Relaxed structures from a DFT study of the aqueous equilibrium [Co(H2O)6]²⁺ + SO4²⁻ ⇌ [Co(SO4)(H2O)5] + H2O; ligand, in any protonation state: sulfate

They can include metastable forms and fragments. Learned potentials proposed many of the starting structures.

A dissolved species with 12 outer waters (24 H, 16 O and 1 S atoms, charge -2, singlet), relaxed in B3LYP-D4 in a continuum of water:
41
pbc="F F F"
O -1.966 -0.174 0.002
S -0.958 0.867 0.333
O -0.942 1.9 -0.733
O -1.287 1.484 1.642
O 0.397 0.232 0.421
O -1.655 -1.643 -2.355
H -0.826 -2.151 -2.226
H -1.791 -1.178 -1.5
O 1.773 -0.219 -1.962
H 1.368 -0.025 -1.086
H 1.117 0.166 -2.586
O 0.819 -2.471 0.913
H 0.886 -2.771 -0.019
H 0.712 -1.497 0.82
O -1.879 -2.489 1.505
H -2.026 -1.676 0.967
H -0.913 -2.647 1.372
O 0.766 4.09 -0.466
H 1.673 3.717 -0.545
H 0.171 3.322 -0.617
O -2.995 -4.43 -0.123
H -3.371 -5.108 0.457
H -2.616 -3.756 0.494
O 2.376 1.602 1.793
H 1.707 1.045 1.332
H 1.833 2.347 2.135
O 0.435 3.615 2.3
H -0.232 2.905 2.171
H 0.573 3.951 1.385
O 0.883 -2.792 -1.878
H 1.324 -1.912 -2.005
H 1.359 -3.419 -2.442
O -0.522 0.778 -3.289
H -0.705 1.273 -2.461
H -0.963 -0.088 -3.13
O 3.296 2.87 -0.463
H 4.013 3.477 -0.225
H 3.074 2.393 0.377
O -1.643 -0.514 3.636
H -1.515 0.223 3
H -1.752 -1.295 3.057

A dissolved species (1 Co, 10 H, 9 O and 1 S atoms, quartet), relaxed in B3LYP-D4 in a continuum of water:
21
pbc="F F F"
Co 0.467 -0.084 -0.186
O -0.8 -0.73 1.317
S -2.287 -0.439 1.358
O -2.463 1.04 1.322
O -2.902 -1.045 0.143
O -2.854 -1.013 2.581
O -0.375 1.874 -0.109
O 2.02 0.353 1.229
O 1.293 -2.057 -0.248
O -0.984 -0.607 -1.658
O 1.823 0.566 -1.69
H 0.174 2.532 0.344
H -1.193 1.758 0.448
H 1.826 0.028 2.123
H 2.213 1.298 1.337
H 2.104 -2.148 -0.775
H 0.687 -2.733 -0.593
H -1.224 0.121 -2.253
H -1.81 -0.817 -1.14
H 2.729 0.736 -1.383
H 1.557 1.367 -2.169

A dissolved species (1 Co, 8 H, 8 O and 1 S atoms, quartet), relaxed in B3LYP-D4 in a continuum of water:
18
pbc="F F F"
Co 0.196 0.177 0.054
O -0.224 -1.889 0.486
S -1.605 -1.583 1.031
O -1.886 -2.344 2.245
O -1.523 -0.095 1.309
O -2.61 -1.819 -0.025
O -1.23 0.168 -1.558
O 0.282 2.28 0.024
O 1.807 0.058 -1.317
O 1.648 0.121 1.594
H 2.322 -0.764 -1.282
H 1.368 -0.281 2.432
H -1.896 -0.526 -1.357
H -0.476 2.718 -0.398
H -0.873 -0.048 -2.434
H 1.577 0.181 -2.252
H 2.051 0.972 1.833
H 1.07 2.672 -0.385

A dissolved species (1 Co, 10 H, 9 O and 1 S atoms, quartet), relaxed in B3LYP-D4 in a continuum of water:
21
pbc="F F F"
Co -0.023 0.357 0.267
O 0.501 -2.891 -0.978
S 0.874 -1.783 -1.902
O 1.259 -0.586 -1.056
O -0.308 -1.398 -2.723
O 2.01 -2.158 -2.747
O 1.578 0.37 1.691
O -1.32 1.414 1.593
O 0.654 2.273 -0.394
O -1.612 0.322 -1.15
O -0.687 -1.539 0.985
H 1.435 0.917 2.479
H 1.817 -0.509 2.027
H -2.068 0.897 1.935
H -0.896 1.803 2.375
H 1.604 2.433 -0.274
H 0.211 3.031 0.021
H -1.274 -0.278 -1.87
H -1.791 1.178 -1.57
H -0.312 -2.2 0.339
H -1.65 -1.653 0.95

A dissolved species (1 Co, 10 H, 9 O and 1 S atoms, quartet), relaxed in B3LYP-D4 in a continuum of water:
21
pbc="F F F"
Co -0.021 -0.271 -0.435
O 1.494 1.152 2.372
S 0.29 0.328 2.67
O 0.415 -0.35 3.962
O -0.928 1.186 2.626
O 0.159 -0.714 1.575
O 1.249 -1.9 -0.985
O 1.621 1.104 -0.294
O -1.413 1.284 0.009
O -0.096 0.161 -2.519
O -1.617 -1.695 -0.556
H 1.698 1.275 0.684
H -1.363 1.386 1
H 1.414 -2.529 -0.264
H 2.129 -1.635 -1.297
H 1.453 1.967 -0.704
H -1.169 2.148 -0.358
H -0.498 1.013 -2.755
H -0.54 -0.498 -3.076
H -1.81 -2.037 -1.443
H -2.467 -1.373 -0.214

A dissolved species (1 Co, 10 H, 9 O and 1 S atoms, quartet), relaxed in B3LYP-D4 in a continuum of water:
21
pbc="F F F"
Co -0.067 -0.256 -0.402
O 1.61 1.399 2.222
S 0.43 0.593 2.646
O 0.627 0.024 3.982
O -0.793 1.445 2.598
O 0.252 -0.528 1.647
O 1.346 -1.782 -0.854
O 1.467 1.219 -0.428
O -1.481 1.274 0.037
O -0.401 -0.095 -2.509
O -1.616 -1.716 -0.378
H 1.686 1.386 0.531
H -1.382 1.447 1.015
H 2.254 -1.615 -0.553
H 1.423 -2.019 -1.792
H 2.291 0.934 -0.852
H -2.404 1.012 -0.103
H -1.196 0.403 -2.758
H 0.326 0.314 -3.007
H -2.004 -1.933 -1.241
H -2.369 -1.507 0.199

A dissolved species (1 Co, 10 H, 9 O and 1 S atoms, quartet), relaxed in B3LYP-D4 in a continuum of water:
21
pbc="F F F"
Co -0.183 0.37 -0.301
O 1.103 0.075 1.297
S 1.616 -1.284 1.732
O 0.435 -2.143 2.029
O 2.383 -1.866 0.594
O 2.465 -1.12 2.915
O 1.056 2.014 -0.888
O -1.485 0.729 -1.942
O 0.956 -0.991 -1.479
O -1.414 -1.252 0.331
O -1.32 1.837 0.777
H 0.431 -1.708 -1.868
H -2.177 1.519 1.104
H 1.954 1.762 -1.16
H -0.868 -1.704 1.032
H -2.101 1.472 -1.832
H 0.71 2.553 -1.617
H -2.035 -0.027 -2.208
H 1.579 -1.43 -0.835
H -2.242 -0.986 0.759
H -0.861 2.182 1.56

A dissolved species (1 Co, 8 H, 8 O and 1 S atoms, quartet), relaxed in B3LYP-D4 in a continuum of water:
18
pbc="F F F"
Co 0.188 0.101 -0.168
O -0.229 0.153 1.937
S -1.654 0.629 1.734
O -2.012 1.677 2.686
O -1.622 1.151 0.312
O -2.569 -0.529 1.802
O -1.11 -1.598 -0.423
O 0.263 0.407 -2.249
O 1.499 1.735 0.139
O 1.899 -1.146 -0.262
H -1.772 -1.572 0.301
H 1.881 2.138 -0.658
H 1.741 -2.056 -0.56
H 1.087 0.143 -2.69
H -0.45 -0.012 -2.758
H -0.681 -2.467 -0.364
H 2.404 -1.227 0.563
H 1.137 2.472 0.658

A dissolved species (1 Co, 10 H, 9 O and 1 S atoms, quartet), relaxed in B3LYP-D4 in a continuum of water:
21
pbc="F F F"
Co -0.25 -0.279 -0.321
O 1.048 -0.441 1.288
S 1.674 0.744 1.996
O 2.491 1.49 0.997
O 0.571 1.616 2.488
O 2.502 0.259 3.103
O 0.989 1.226 -1.185
O -1.675 -0.157 -1.902
O 0.884 -1.796 -1.317
O -1.454 -1.89 0.409
O -1.35 1.248 0.677
H 1.698 -1.479 -1.741
H -2.193 0.954 1.055
H 0.521 2.051 -1.389
H -1.092 -2.3 1.211
H -1.67 -0.895 -2.532
H 1.648 1.457 -0.472
H -1.622 0.646 -2.445
H 0.416 -2.302 -2.001
H -2.366 -1.648 0.636
H -0.769 1.497 1.447

A dissolved species (1 Co, 10 H, 9 O and 1 S atoms, quartet), relaxed in B3LYP-D4 in a continuum of water:
21
pbc="F F F"
Co 0.155 -0.345 -0.233
O -0.862 0.09 1.515
S -1.331 1.479 1.9
O -2.212 1.981 0.809
O -2.052 1.404 3.173
O -0.127 2.35 2.011
O 1.404 1.357 0.07
O 1.477 -1.57 0.927
O -1.052 -2.083 -0.537
O -1.155 0.879 -1.382
O 1.152 -0.859 -2.049
H 1.435 1.958 -0.691
H 0.963 1.87 0.802
H 2.092 -2.119 0.415
H 2.031 -1.081 1.557
H -0.897 -2.55 -1.374
H -0.966 -2.759 0.154
H -1.686 1.366 -0.693
H -1.793 0.388 -1.922
H 1.664 -0.142 -2.457
H 1.761 -1.613 -1.997

A dissolved species with 12 outer waters (1 Co, 34 H, 21 O and 1 S atoms, quartet), relaxed in B3LYP-D4 in a continuum of water:
57
pbc="F F F"
Co 0.093 -0.659 0.602
O 0.632 0.019 -1.272
S 0.535 1.412 -1.812
O 1.071 1.432 -3.179
O -0.912 1.802 -1.806
O 1.298 2.322 -0.919
O 0.936 1.113 1.532
O -0.318 -1.397 2.517
O -1.754 0.455 0.449
O -0.745 -2.409 -0.321
O 1.941 -1.774 0.727
H -1.811 1.07 1.224
H 2.544 -1.286 1.331
H -0.527 -3.185 0.241
H -1.129 -1.069 2.99
H 1.82 0.877 1.903
H -0.319 -2.37 2.551
H 2.416 -1.774 -0.144
H -1.643 1.029 -0.345
H -1.728 -2.332 -0.366
H 1.129 1.717 0.776
O -3.301 -1.513 -0.593
H -2.986 -0.75 -0.055
H -4.156 -1.78 -0.224
O 3.339 -1.531 -1.592
H 4.075 -2.132 -1.777
H 2.821 -1.459 -2.442
O -0.537 -2.392 -3.173
H -1.185 -1.652 -3.241
H -0.471 -2.528 -2.205
O 3.434 0.164 2.012
H 4.136 0.307 2.664
H 3.76 0.525 1.145
O 3.891 1.01 -0.522
H 3.737 0.144 -0.964
H 3.069 1.52 -0.677
O -2.453 -0.272 3.705
H -2.207 0.647 3.447
H -2.422 -0.283 4.674
O -1.464 2.042 2.624
H -1.667 2.968 2.335
H -0.512 1.894 2.44
O -1.618 4.334 -1.008
H -1.368 3.429 -1.312
H -2.401 4.567 -1.528
O 1.868 -1.206 -3.843
H 1.021 -1.677 -3.642
H 1.638 -0.262 -3.706
O -2.429 -0.316 -3.026
H -1.949 0.453 -2.655
H -2.873 -0.719 -2.251
O 0.482 -3.988 1.566
H 1.241 -3.415 1.321
H 0.821 -4.895 1.594
O -2.013 4.53 1.69
H -2.939 4.781 1.833
H -1.912 4.463 0.706
